Relaxed structures: F-43m CdS(111)A on C2/c Bi2Se3O10(100)

8 cells of CdS(111)A on 2 of Bi2Se3O10(100), with [10-1] along [001]; the film is strained by +3.3% and −3.1% in the plane and −0.1% along its normal. The learned potential PET-MAD placed the film on the substrate, for up to three pairs of terminations. DFT then relaxed up to 6 Å on each side of the interface, with the rest of the substrate held and the rest of the film rigid, and the same atoms of each slab alone.

The interface (24 Bi, 56 Cd, 120 O, 56 S and 36 Se atoms), relaxed in r2SCAN+rVV10:
292
Lattice="0 8.0286 0 -14.8337 0 0 0 0 60.48" pbc="T T F"
O -12.103 4.581 7.281
O -4.686 4.581 7.281
O -10.008 6.294 7.804
O -2.591 6.294 7.804
Se -10.785 4.921 8.138
Se -3.368 4.921 8.138
O -9.779 3.587 8.352
O -2.362 3.587 8.352
O -8.781 1.399 9.569
O -1.364 1.399 9.569
Se -14.413 3.93 9.693
Se -6.996 3.93 9.693
Se -8.218 7.856 9.733
Se -0.801 7.856 9.733
O -11.251 4.991 9.817
O -3.834 4.991 9.817
O -14.043 5.569 9.948
O -6.626 5.569 9.948
Bi -10.189 2.897 10.533
Bi -2.772 2.897 10.533
O -13.271 3.025 10.574
O -5.854 3.025 10.574
Bi -12.301 6.809 10.635
Bi -4.884 6.809 10.635
O -9.388 7.113 10.745
O -1.971 7.113 10.745
O -14.353 0.028 10.939
O -6.937 0.028 10.939
O -8.277 3.883 10.908
O -0.86 3.883 10.908
O -11.957 0.779 12.202
O -4.54 0.779 12.202
O -9.436 1.629 12.449
O -2.019 1.629 12.449
O -10.316 4.747 12.38
O -2.9 4.747 12.38
O -12.781 5.735 12.425
O -5.364 5.735 12.425
Bi -13.88 1.98 12.52
Bi -6.463 1.98 12.52
Bi -8.545 6.097 12.586
Bi -1.128 6.097 12.586
O -12.129 3.248 13.201
O -4.712 3.248 13.201
Se -10.63 0.907 13.39
Se -3.213 0.907 13.39
Se -11.681 4.854 13.438
Se -4.264 4.854 13.438
O -10.244 7.267 13.39
O -2.827 7.267 13.39
O -14.746 3.872 13.858
O -7.329 3.872 13.858
O -7.504 7.886 13.858
O -0.087 7.886 13.858
O -13.108 1.313 14.972
O -5.691 1.313 14.972
O -9.143 5.327 14.972
O -1.726 5.327 14.972
Se -8.253 3.958 15.231
Se -0.836 3.958 15.231
Se -13.998 7.972 15.231
Se -6.581 7.972 15.231
O -9.143 2.588 15.49
O -1.726 2.588 15.49
O -13.108 6.603 15.49
O -5.691 6.603 15.49
O -7.504 0.029 16.603
O -0.087 0.029 16.603
O -14.746 4.043 16.603
O -7.329 4.043 16.603
Se -11.679 2.959 17.02
Se -4.262 2.959 17.02
Se -10.572 6.973 17.02
Se -3.155 6.973 17.02
O -10.188 0.603 17.076
O -2.772 0.603 17.076
O -12.062 4.617 17.076
O -4.645 4.617 17.076
Bi -8.496 1.843 17.884
Bi -1.079 1.843 17.884
Bi -13.754 5.857 17.884
Bi -6.337 5.857 17.884
O -12.877 2.198 17.98
O -5.461 2.198 17.98
O -9.373 6.212 17.98
O -1.956 6.212 17.98
O -10.399 3.033 18.234
O -2.982 3.033 18.234
O -11.851 7.047 18.234
O -4.435 7.047 18.234
O -8.143 3.907 19.495
O -0.726 3.907 19.495
O -14.107 7.921 19.495
O -6.691 7.921 19.495
O -9.169 0.728 19.749
O -1.752 0.728 19.749
O -13.082 4.742 19.749
O -5.665 4.742 19.749
Bi -12.205 1.083 19.845
Bi -4.788 1.083 19.845
Bi -10.046 5.097 19.845
Bi -2.629 5.097 19.845
O -13.897 2.323 20.653
O -6.48 2.323 20.653
Se -14.28 3.981 20.709
Se -6.863 3.981 20.709
O -8.354 6.337 20.653
O -0.937 6.337 20.653
Se -7.971 7.996 20.709
Se -0.554 7.996 20.709
O -11.213 2.897 21.126
O -3.796 2.897 21.126
O -11.038 6.911 21.126
O -3.621 6.911 21.126
O -12.851 0.337 22.239
O -5.434 0.337 22.239
O -9.399 4.352 22.239
O -1.982 4.352 22.239
Se -10.289 2.982 22.498
Se -2.872 2.982 22.498
Se -11.961 6.997 22.498
Se -4.545 6.997 22.498
O -9.399 1.613 22.757
O -1.982 1.613 22.757
O -12.851 5.627 22.757
O -5.434 5.627 22.757
O -11.213 3.068 23.871
O -3.796 3.068 23.871
O -11.038 7.082 23.871
O -3.621 7.082 23.871
Se -14.221 2.034 24.266
Se -6.884 2.032 24.32
Se -0.547 5.99 24.325
Se -7.941 6.052 24.286
O -13.901 3.717 24.351
O -0.915 7.649 24.358
O -8.348 7.692 24.351
O -6.479 3.688 24.465
Bi -12.202 4.88 25.123
Bi -4.748 4.89 25.14
Bi -10.088 0.83 25.174
Bi -2.542 0.858 25.184
O -13.027 1.328 25.185
O -1.764 5.229 25.25
O -9.171 5.274 25.172
O -5.787 1.234 25.333
O -8.277 2.2 25.376
O -0.735 2.153 25.44
O -6.679 6.097 25.547
O -14.126 6.038 25.575
O -4.305 6.93 26.744
O -11.701 7.071 26.65
O -10.335 2.896 26.846
O -2.843 2.885 26.909
O -12.809 3.78 27.044
Bi -8.474 4.086 26.965
O -1.851 7.735 27.038
O -9.258 7.764 27.021
O -5.311 3.783 27.084
Bi -0.977 4.099 27.08
Bi -13.763 0.009 27.222
Bi -6.296 7.979 27.192
O -10.087 5.389 27.895
Se -10.511 7.024 27.93
O -4.641 1.328 27.98
O -7.597 1.858 27.983
Se -11.654 3.019 28.033
O -2.59 5.384 28.032
Se -3.068 7 27.991
O -12.107 1.4 28.065
O -0.228 1.881 28.112
Se -4.188 2.958 28.051
S -13.675 6.459 29.252
O -8.663 3.701 29.471
Se -7.997 2.196 29.552
S -6.244 6.357 29.598
Se -0.641 2.172 29.69
O -1.148 3.736 29.659
O -9.076 1.098 30.114
O -1.845 1.153 30.137
O -6.593 2.232 30.429
O -14.097 1.939 30.585
Cd -6.277 4.344 31.315
Cd -13.47 7.631 31.4
Cd -5.849 7.807 31.578
Cd -9.579 1.414 32.318
Cd -13.346 3.345 32.26
Cd -2.205 5.297 32.318
Cd -2.377 1.209 32.363
Cd -9.766 5.494 32.451
S -12.203 5.509 32.724
S -12.016 1.261 32.789
S -4.735 1.679 32.752
S -8.31 3.535 32.828
S -4.608 5.617 32.75
S -0.832 7.329 32.806
S -8.229 7.407 32.842
S -0.948 3.281 32.959
Cd -4.572 1.324 35.238
Cd -11.989 1.324 35.343
Cd -4.574 5.34 35.273
Cd -11.997 5.364 35.298
Cd -0.852 7.358 35.342
Cd -8.246 3.348 35.362
Cd -8.252 7.365 35.36
Cd -0.871 3.352 35.467
S -14.385 1.34 36.176
S -6.968 1.34 36.176
S -10.676 3.347 36.176
S -3.26 3.347 36.176
S -14.385 5.354 36.176
S -6.968 5.354 36.176
S -10.676 7.361 36.176
S -3.26 7.361 36.176
Cd -14.449 1.34 38.714
Cd -7.033 1.34 38.714
Cd -10.741 3.347 38.714
Cd -3.324 3.347 38.714
Cd -14.449 5.354 38.714
Cd -7.033 5.354 38.714
Cd -10.741 7.361 38.714
Cd -3.324 7.361 38.714
S -9.44 1.34 39.557
S -2.023 1.34 39.557
S -13.149 3.347 39.557
S -5.732 3.347 39.557
S -9.44 5.354 39.557
S -2.023 5.354 39.557
S -13.149 7.361 39.557
S -5.732 7.361 39.557
Cd -9.505 1.34 42.095
Cd -2.088 1.34 42.095
Cd -13.213 3.347 42.095
Cd -5.796 3.347 42.095
Cd -9.505 5.354 42.095
Cd -2.088 5.354 42.095
Cd -13.213 7.361 42.095
Cd -5.796 7.361 42.095
S -11.913 1.34 42.939
S -4.496 1.34 42.939
S -8.204 3.347 42.939
S -0.787 3.347 42.939
S -11.913 5.354 42.939
S -4.496 5.354 42.939
S -8.204 7.361 42.939
S -0.787 7.361 42.939
Cd -11.977 1.34 45.477
Cd -4.56 1.34 45.477
Cd -8.269 3.347 45.477
Cd -0.852 3.347 45.477
Cd -11.977 5.354 45.477
Cd -4.56 5.354 45.477
Cd -8.269 7.361 45.477
Cd -0.852 7.361 45.477
S -14.385 1.34 46.32
S -6.968 1.34 46.32
S -10.676 3.347 46.32
S -3.26 3.347 46.32
S -14.385 5.354 46.32
S -6.968 5.354 46.32
S -10.676 7.361 46.32
S -3.26 7.361 46.32
Cd -14.318 1.345 48.842
Cd -6.901 5.359 48.842
Cd -6.922 1.345 48.86
Cd -10.608 3.336 48.862
Cd -3.193 3.372 48.861
Cd -14.339 5.359 48.86
Cd -10.61 7.387 48.861
Cd -3.191 7.35 48.862
S -9.305 1.347 49.662
S -1.903 1.347 49.694
S -5.595 3.339 49.697
S -13.01 3.365 49.696
S -9.32 5.362 49.694
S -1.888 5.361 49.662
S -13.012 7.353 49.697
S -5.593 7.379 49.696
Cd -9.258 1.356 52.23
Cd -1.331 1.358 52.151
Cd -13.181 2.998 52.205
Cd -5.771 3.708 52.204
Cd -8.748 5.372 52.151
Cd -1.841 5.37 52.23
Cd -5.764 7.013 52.205
Cd -13.188 7.722 52.204
S -11.631 1.343 53.142
S -4.214 5.357 53.142
S -7.973 3.304 53.189
S -0.549 3.425 53.19
S -0.556 7.318 53.189
S -7.966 7.439 53.19

The strained slab of F-43m CdS(111)A alone (56 Cd and 56 S atoms), relaxed in r2SCAN+rVV10:
112
Lattice="0 8.0286 0 -14.8337 0 0 0 0 36" pbc="T T F"
S -14.467 5.351 6.565
S -7.051 5.351 6.565
Cd -13.368 3.636 8.094
Cd -5.952 3.636 8.094
Cd -9.128 5.351 8.137
Cd -1.711 5.35 8.137
Cd -13.37 7.065 8.095
Cd -5.952 7.064 8.095
S -12.301 1.335 8.838
S -4.884 1.335 8.838
Cd -9.864 1.336 8.857
Cd -2.447 1.337 8.857
S -11.627 5.35 8.978
S -4.21 5.349 8.978
S -8.3 3.202 9.17
S -0.882 3.202 9.17
S -8.3 7.498 9.17
S -0.884 7.498 9.171
Cd -12.028 1.328 11.507
Cd -4.612 1.328 11.507
Cd -11.954 5.342 11.495
Cd -4.537 5.342 11.495
Cd -8.282 3.342 11.66
Cd -0.865 3.342 11.66
Cd -8.282 7.342 11.66
Cd -0.865 7.342 11.66
S -14.391 1.328 12.42
S -6.974 1.328 12.42
S -10.683 3.335 12.42
S -3.266 3.335 12.42
S -14.391 5.342 12.42
S -6.974 5.342 12.42
S -10.683 7.349 12.42
S -3.266 7.349 12.42
Cd -14.456 1.328 14.958
Cd -7.039 1.328 14.958
Cd -10.748 3.335 14.958
Cd -3.331 3.335 14.958
Cd -14.456 5.343 14.958
Cd -7.039 5.343 14.958
Cd -10.748 7.35 14.958
Cd -3.331 7.35 14.958
S -9.447 1.328 15.801
S -2.03 1.328 15.801
S -13.155 3.335 15.801
S -5.738 3.335 15.801
S -9.447 5.342 15.801
S -2.03 5.342 15.801
S -13.155 7.349 15.801
S -5.738 7.349 15.801
Cd -9.511 1.328 18.339
Cd -2.095 1.328 18.339
Cd -13.22 3.335 18.339
Cd -5.803 3.335 18.339
Cd -9.511 5.343 18.339
Cd -2.095 5.343 18.339
Cd -13.22 7.35 18.339
Cd -5.803 7.35 18.339
S -11.919 1.328 19.182
S -4.502 1.328 19.182
S -8.211 3.335 19.182
S -0.794 3.335 19.182
S -11.919 5.342 19.182
S -4.502 5.342 19.182
S -8.211 7.349 19.182
S -0.794 7.349 19.182
Cd -11.984 1.328 21.72
Cd -4.567 1.328 21.72
Cd -8.275 3.335 21.72
Cd -0.859 3.335 21.72
Cd -11.984 5.343 21.72
Cd -4.567 5.343 21.72
Cd -8.275 7.35 21.72
Cd -0.859 7.35 21.72
S -14.391 1.328 22.564
S -6.974 1.328 22.564
S -10.683 3.335 22.564
S -3.266 3.335 22.564
S -14.391 5.342 22.564
S -6.974 5.342 22.564
S -10.683 7.349 22.564
S -3.266 7.349 22.564
Cd -14.324 1.333 25.085
Cd -6.929 1.333 25.104
Cd -10.614 3.324 25.105
Cd -3.2 3.361 25.105
Cd -14.346 5.347 25.104
Cd -6.907 5.347 25.085
Cd -3.197 7.338 25.105
Cd -10.616 7.375 25.105
S -9.312 1.335 25.905
S -1.91 1.336 25.938
S -5.601 3.327 25.94
S -13.016 3.353 25.939
S -1.895 5.349 25.905
S -9.326 5.35 25.938
S -13.018 7.342 25.94
S -5.599 7.368 25.939
Cd -1.337 1.346 28.394
Cd -13.188 2.987 28.449
Cd -5.777 3.697 28.448
Cd -8.754 5.361 28.394
Cd -5.771 7.001 28.449
Cd -13.194 7.711 28.448
Cd -9.265 1.344 28.473
Cd -1.848 5.358 28.473
S -11.638 1.331 29.386
S -7.979 3.292 29.433
S -0.556 3.413 29.434
S -4.221 5.345 29.386
S -0.563 7.307 29.433
S -7.972 7.427 29.434

The interface (24 Bi, 56 Cd, 120 O, 56 S and 36 Se atoms), relaxed in r2SCAN+rVV10:
292
Lattice="0 8.0286 0 -14.8337 0 0 0 0 60.48" pbc="T T F"
O -12.103 4.581 6.785
O -4.686 4.581 6.785
O -10.008 6.294 7.308
O -2.591 6.294 7.308
Se -10.785 4.921 7.642
Se -3.368 4.921 7.642
O -9.779 3.587 7.856
O -2.362 3.587 7.856
O -8.781 1.399 9.073
O -1.364 1.399 9.073
Se -14.413 3.93 9.196
Se -6.996 3.93 9.196
Se -8.218 7.856 9.237
Se -0.801 7.856 9.237
O -11.251 4.991 9.321
O -3.834 4.991 9.321
O -14.043 5.569 9.452
O -6.626 5.569 9.452
Bi -10.189 2.897 10.037
Bi -2.772 2.897 10.037
O -13.271 3.025 10.078
O -5.854 3.025 10.078
Bi -12.301 6.809 10.139
Bi -4.884 6.809 10.139
O -9.388 7.113 10.249
O -1.971 7.113 10.249
O -14.353 0.028 10.443
O -6.937 0.028 10.443
O -8.277 3.883 10.411
O -0.86 3.883 10.411
O -11.957 0.779 11.705
O -4.54 0.779 11.705
O -10.316 4.747 11.884
O -2.9 4.747 11.884
O -12.781 5.735 11.929
O -5.364 5.735 11.929
O -9.436 1.629 11.953
O -2.019 1.629 11.953
Bi -13.88 1.98 12.024
Bi -6.463 1.98 12.024
Bi -8.545 6.097 12.09
Bi -1.128 6.097 12.09
O -12.129 3.248 12.705
O -4.712 3.248 12.705
Se -10.63 0.907 12.894
Se -3.213 0.907 12.894
Se -11.681 4.854 12.942
Se -4.264 4.854 12.942
O -10.244 7.267 12.894
O -2.827 7.267 12.894
O -14.746 3.872 13.362
O -7.329 3.872 13.362
O -7.504 7.886 13.362
O -0.087 7.886 13.362
O -13.108 1.313 14.476
O -5.691 1.313 14.476
O -9.143 5.327 14.476
O -1.726 5.327 14.476
Se -8.253 3.958 14.735
Se -0.836 3.958 14.735
Se -13.998 7.972 14.735
Se -6.581 7.972 14.735
O -9.143 2.588 14.994
O -1.726 2.588 14.994
O -13.108 6.603 14.994
O -5.691 6.603 14.994
O -7.504 0.029 16.107
O -0.087 0.029 16.107
O -14.746 4.043 16.107
O -7.329 4.043 16.107
Se -11.679 2.959 16.524
Se -4.262 2.959 16.524
Se -10.572 6.973 16.524
Se -3.155 6.973 16.524
O -10.188 0.603 16.58
O -2.772 0.603 16.58
O -12.062 4.617 16.58
O -4.645 4.617 16.58
Bi -8.496 1.843 17.388
Bi -1.079 1.843 17.388
Bi -13.754 5.857 17.388
Bi -6.337 5.857 17.388
O -12.877 2.198 17.484
O -5.461 2.198 17.484
O -9.373 6.212 17.484
O -1.956 6.212 17.484
O -10.399 3.033 17.738
O -2.982 3.033 17.738
O -11.851 7.047 17.738
O -4.435 7.047 17.738
O -8.143 3.907 18.999
O -0.726 3.907 18.999
O -14.107 7.921 18.999
O -6.691 7.921 18.999
O -9.169 0.728 19.253
O -1.752 0.728 19.253
Bi -12.205 1.083 19.349
Bi -4.788 1.083 19.349
O -13.082 4.742 19.253
O -5.665 4.742 19.253
Bi -10.046 5.097 19.349
Bi -2.629 5.097 19.349
O -13.897 2.323 20.157
O -6.48 2.323 20.157
Se -14.28 3.981 20.213
Se -6.863 3.981 20.213
O -8.354 6.337 20.157
O -0.937 6.337 20.157
Se -7.971 7.996 20.213
Se -0.554 7.996 20.213
O -11.213 2.897 20.63
O -3.796 2.897 20.63
O -11.038 6.911 20.63
O -3.621 6.911 20.63
O -12.851 0.337 21.743
O -5.434 0.337 21.743
O -9.399 4.352 21.743
O -1.982 4.352 21.743
Se -10.289 2.982 22.002
Se -2.872 2.982 22.002
Se -11.961 6.997 22.002
Se -4.545 6.997 22.002
O -9.399 1.613 22.261
O -1.982 1.613 22.261
O -12.851 5.627 22.261
O -5.434 5.627 22.261
O -11.213 3.068 23.375
O -3.796 3.068 23.375
O -11.038 7.082 23.375
O -3.621 7.082 23.375
Se -6.833 2.118 23.729
Se -7.848 6.106 23.728
Se -14.269 2.081 23.834
O -8.298 7.737 23.795
Se -0.515 6.025 23.901
O -0.888 7.704 23.894
O -13.86 3.71 24.03
O -6.425 3.733 24.061
O -9.068 5.306 24.624
Bi -10.025 0.839 24.682
Bi -2.55 0.833 24.694
O -8.262 2.249 24.718
Bi -12.136 4.971 24.703
Bi -4.606 4.959 24.686
O -5.791 1.228 24.753
O -1.74 5.331 24.834
O -13.191 1.25 24.861
O -0.842 2.232 24.872
O -6.585 6.171 24.973
O -14.049 6.126 25.091
O -10.197 3.009 26.24
O -2.879 3.063 26.347
Bi -8.277 4.082 26.305
O -4.18 6.904 26.346
O -11.527 6.857 26.351
O -9.091 7.773 26.473
Bi -6.254 0.121 26.588
O -12.592 3.914 26.637
O -5.27 3.966 26.636
O -1.753 7.873 26.604
Bi -0.935 3.996 26.721
Bi -13.675 0.26 26.806
O -7.502 1.952 27.189
O -11.835 1.39 27.337
O -4.591 1.434 27.341
O -14.693 2.075 27.355
Se -11.436 3.045 27.525
Se -10.242 6.985 27.497
Se -4.165 3.063 27.562
O -9.631 5.41 27.575
Se -2.943 7.108 27.582
O -2.368 5.547 27.806
Se -7.559 1.907 28.891
O -1.347 3.134 28.936
O -6.88 0.403 29.113
O -14.42 0.506 29.171
O -9.155 2.048 29.202
Se -14.787 2.196 29.189
O -13.432 3.158 29.309
O -6.619 3.194 29.26
Cd -13.671 0.003 31.359
Cd -10.054 1.904 31.42
Cd -2.728 5.718 31.392
Cd -6.192 7.728 31.371
Cd -6.231 3.917 31.485
Cd -13.386 3.988 31.476
S -3.735 7.965 31.527
S -0.299 2.074 31.569
S -3.794 3.545 31.645
S -7.733 5.842 31.627
S -11.249 7.766 31.573
S -0.183 5.915 31.681
S -10.991 4.164 31.764
S -7.55 1.776 32.001
Cd -3.954 3.83 34.148
Cd -7.621 5.861 34.129
Cd -11.302 7.803 34.086
Cd -3.911 7.868 34.056
Cd -11.252 3.883 34.239
Cd -0.167 5.891 34.24
Cd -7.601 1.793 34.51
Cd -0.201 1.888 34.493
S -12.596 1.831 35.029
S -5.197 5.873 35.043
S -1.522 7.877 35.047
S -5.145 1.804 35.105
S -8.877 3.87 35.126
S -1.53 3.91 35.058
S -12.626 5.864 35.084
S -8.966 7.799 35.105
Cd -12.688 1.847 37.608
Cd -5.271 1.847 37.608
Cd -8.979 3.854 37.608
Cd -1.563 3.854 37.608
Cd -12.688 5.862 37.608
Cd -5.271 5.862 37.608
Cd -8.979 7.869 37.608
Cd -1.563 7.869 37.608
S -10.28 1.847 38.452
S -2.863 1.847 38.452
S -13.989 3.854 38.452
S -6.572 3.854 38.452
S -10.28 5.861 38.452
S -2.863 5.861 38.452
S -13.989 7.869 38.452
S -6.572 7.869 38.452
Cd -10.216 1.847 40.99
Cd -2.799 1.847 40.99
Cd -13.924 3.854 40.99
Cd -6.507 3.854 40.99
Cd -10.216 5.862 40.99
Cd -2.799 5.862 40.99
Cd -13.924 7.869 40.99
Cd -6.507 7.869 40.99
S -7.808 1.847 41.833
S -0.391 1.847 41.833
S -11.516 3.854 41.833
S -4.1 3.854 41.833
S -7.808 5.861 41.833
S -0.391 5.861 41.833
S -11.516 7.869 41.833
S -4.1 7.869 41.833
Cd -7.743 1.847 44.371
Cd -0.327 1.847 44.371
Cd -11.452 3.854 44.371
Cd -4.035 3.854 44.371
Cd -7.743 5.862 44.371
Cd -0.327 5.862 44.371
Cd -11.452 7.869 44.371
Cd -4.035 7.869 44.371
S -12.752 1.847 45.214
S -5.336 1.847 45.214
S -9.044 3.854 45.214
S -1.627 3.854 45.214
S -12.752 5.861 45.214
S -5.336 5.861 45.214
S -9.044 7.869 45.214
S -1.627 7.869 45.214
Cd -12.688 1.847 47.752
Cd -5.271 1.847 47.752
Cd -8.979 3.854 47.752
Cd -1.563 3.854 47.752
Cd -12.688 5.862 47.752
Cd -5.271 5.862 47.752
Cd -8.979 7.869 47.752
Cd -1.563 7.869 47.752
S -6.586 3.853 48.267
S -14.003 7.867 48.267
S -14.011 3.861 48.635
S -6.594 7.875 48.635
S -10.278 1.84 48.672
S -2.868 1.848 48.699
S -10.285 5.862 48.699
S -2.861 5.854 48.672
Cd -6.892 3.843 50.64
Cd -14.309 7.857 50.64
Cd -14.094 3.89 51.228
Cd -6.677 7.904 51.228
Cd -2.98 1.702 51.342
Cd -10.438 1.846 51.279
Cd -10.396 5.717 51.342
Cd -3.021 5.86 51.279
S -0.464 1.756 52.025
S -4.474 3.791 51.954
S -7.881 5.77 52.025
S -11.891 7.805 51.954
S -7.902 1.996 52.123
S -11.761 3.785 52.054
S -0.485 6.011 52.123
S -4.344 7.799 52.054
Cd -6.56 3.971 53.41
Cd -13.977 7.985 53.41

The strained slab of F-43m CdS(111)A alone (56 Cd and 56 S atoms), relaxed in r2SCAN+rVV10:
112
Lattice="0 8.0286 0 -14.8337 0 0 0 0 35.84" pbc="T T F"
Cd -10.198 1.851 7.005
Cd -13.665 3.707 7.01
Cd -6.254 4.002 7.009
Cd -2.78 5.866 7.006
Cd -6.248 7.721 7.009
Cd -13.671 8.016 7.008
S -3.839 0.046 7.112
S -7.644 1.845 7.138
S -0.41 1.849 7.072
S -3.842 3.657 7.105
S -11.257 4.06 7.113
S -7.826 5.864 7.074
S -0.226 5.861 7.138
S -11.259 7.67 7.105
Cd -0.344 1.847 9.605
Cd -3.988 3.832 9.631
Cd -11.408 3.87 9.64
Cd -7.761 5.862 9.606
Cd -11.405 7.846 9.631
Cd -3.991 7.884 9.639
Cd -7.704 1.846 9.709
Cd -0.287 5.861 9.709
S -12.741 1.843 10.477
S -5.308 1.846 10.517
S -9.019 3.85 10.515
S -1.602 3.858 10.514
S -12.725 5.861 10.517
S -5.324 5.858 10.477
S -9.019 7.872 10.516
S -1.602 7.864 10.515
Cd -12.806 1.843 13.034
Cd -5.389 1.843 13.034
Cd -9.097 3.85 13.034
Cd -1.68 3.85 13.034
Cd -12.806 5.857 13.034
Cd -5.389 5.857 13.034
Cd -9.097 7.864 13.034
Cd -1.68 7.864 13.034
S -10.398 1.842 13.877
S -2.981 1.842 13.877
S -14.106 3.85 13.877
S -6.689 3.85 13.877
S -10.398 5.857 13.877
S -2.981 5.857 13.877
S -14.106 7.864 13.877
S -6.689 7.864 13.877
Cd -10.333 1.843 16.415
Cd -2.917 1.843 16.415
Cd -14.042 3.85 16.415
Cd -6.625 3.85 16.415
Cd -10.333 5.857 16.415
Cd -2.917 5.857 16.415
Cd -14.042 7.864 16.415
Cd -6.625 7.864 16.415
S -7.926 1.842 17.258
S -0.509 1.842 17.258
S -11.634 3.85 17.258
S -4.217 3.85 17.258
S -7.926 5.857 17.258
S -0.509 5.857 17.258
S -11.634 7.864 17.258
S -4.217 7.864 17.258
Cd -7.861 1.843 19.796
Cd -0.444 1.843 19.796
Cd -11.569 3.85 19.796
Cd -4.153 3.85 19.796
Cd -7.861 5.857 19.796
Cd -0.444 5.857 19.796
Cd -11.569 7.864 19.796
Cd -4.153 7.864 19.796
S -12.87 1.842 20.64
S -5.453 1.842 20.64
S -9.162 3.85 20.64
S -1.745 3.85 20.64
S -12.87 5.857 20.64
S -5.453 5.857 20.64
S -9.162 7.864 20.64
S -1.745 7.864 20.64
Cd -12.806 1.843 23.178
Cd -5.389 1.843 23.178
Cd -9.097 3.85 23.178
Cd -1.68 3.85 23.178
Cd -12.806 5.857 23.178
Cd -5.389 5.857 23.178
Cd -9.097 7.864 23.178
Cd -1.68 7.864 23.178
S -6.704 3.848 23.692
S -14.12 7.863 23.692
S -10.396 1.835 24.097
S -2.986 1.843 24.124
S -14.129 3.857 24.06
S -2.979 5.85 24.097
S -10.403 5.858 24.124
S -6.712 7.871 24.06
Cd -7.01 3.838 26.066
Cd -14.427 7.853 26.066
Cd -10.556 1.841 26.704
Cd -14.211 3.885 26.653
Cd -3.139 5.856 26.704
Cd -6.794 7.9 26.653
Cd -3.097 1.698 26.768
Cd -10.514 5.712 26.768
S -0.582 1.752 27.45
S -4.592 3.786 27.379
S -7.999 5.766 27.45
S -12.008 7.801 27.379
S -8.02 1.992 27.548
S -11.878 3.78 27.479
S -0.603 6.006 27.548
S -4.461 7.795 27.479
Cd -6.678 3.966 28.835
Cd -14.094 7.981 28.835
